Relaxed crystal structures

ThNF (P4/nmm), relaxed in r2SCAN:
{"group": "P4/nmm", "origin": 2, "cell": {"a": 4.053, "c": 5.862}, "sites": [["Th", "2c", 0.25, 0.25, 0.2019], ["N", "2a", 0.75, 0.25, 0], ["F", "2b", 0.75, 0.25, 0.5]]}

Th2N2ClF (P4/nmm), relaxed in r2SCAN:
{"group": "P4/nmm", "origin": 2, "cell": {"a": 4.066, "c": 12.902}, "sites": [["Th", "2c", 0.25, 0.25, 0.1353], ["Th", "2c", 0.25, 0.25, 0.6831], ["N", "4f", 0.75, 0.25, 0.2262], ["F", "2a", 0.75, 0.25, 0], ["Cl", "2c", 0.25, 0.25, 0.4323]]}

Th2COCl2 (P-4m2), relaxed in r2SCAN:
{"group": "P-4m2", "cell": {"a": 4.114, "c": 7.041}, "sites": [["Th", "2g", 0, 0.5, 0.1681], ["C", "1a", 0, 0, 0], ["O", "1b", 0.5, 0.5, 0], ["Cl", "2g", 0, 0.5, 0.621]]}

Th2O2SeS (P4/nmm), relaxed in r2SCAN:
{"group": "P4/nmm", "origin": 2, "cell": {"a": 4.007, "c": 13.856}, "sites": [["Th", "2c", 0.25, 0.25, 0.1458], ["Th", "2c", 0.25, 0.25, 0.6609], ["O", "4f", 0.75, 0.25, 0.2425], ["S", "2c", 0.25, 0.25, 0.9322], ["Se", "2c", 0.25, 0.25, 0.4288]]}

Th2N2ClF (R3m), relaxed in r2SCAN:
{"group": "R3m", "cell": {"a": 4.011, "c": 24.478}, "sites": [["Th", "3a", 0, 0, 0], ["Th", "3a", 0, 0, 0.5474], ["N", "3a", 0, 0, 0.9016], ["N", "3a", 0, 0, 0.6408], ["F", "3a", 0, 0, 0.3742], ["Cl", "3a", 0, 0, 0.1331]]}

Th2N2BrF (R3m), relaxed in r2SCAN:
{"group": "R3m", "cell": {"a": 4.017, "c": 25.633}, "sites": [["Th", "3a", 0, 0, 0], ["Th", "3a", 0, 0, 0.5529], ["N", "3a", 0, 0, 0.906], ["N", "3a", 0, 0, 0.642], ["F", "3a", 0, 0, 0.3719], ["Br", "3a", 0, 0, 0.1344]]}

SrTh2N2F4 (P4/nmm), relaxed in r2SCAN:
{"group": "P4/nmm", "origin": 2, "cell": {"a": 4.061, "c": 17.534}, "sites": [["Sr", "2c", 0.25, 0.25, 0.4169], ["Th", "2c", 0.25, 0.25, 0.0996], ["Th", "2c", 0.25, 0.25, 0.7656], ["N", "4f", 0.75, 0.25, 0.167], ["F", "2a", 0.75, 0.25, 0], ["F", "4f", 0.75, 0.25, 0.3341], ["F", "2b", 0.75, 0.25, 0.5]]}
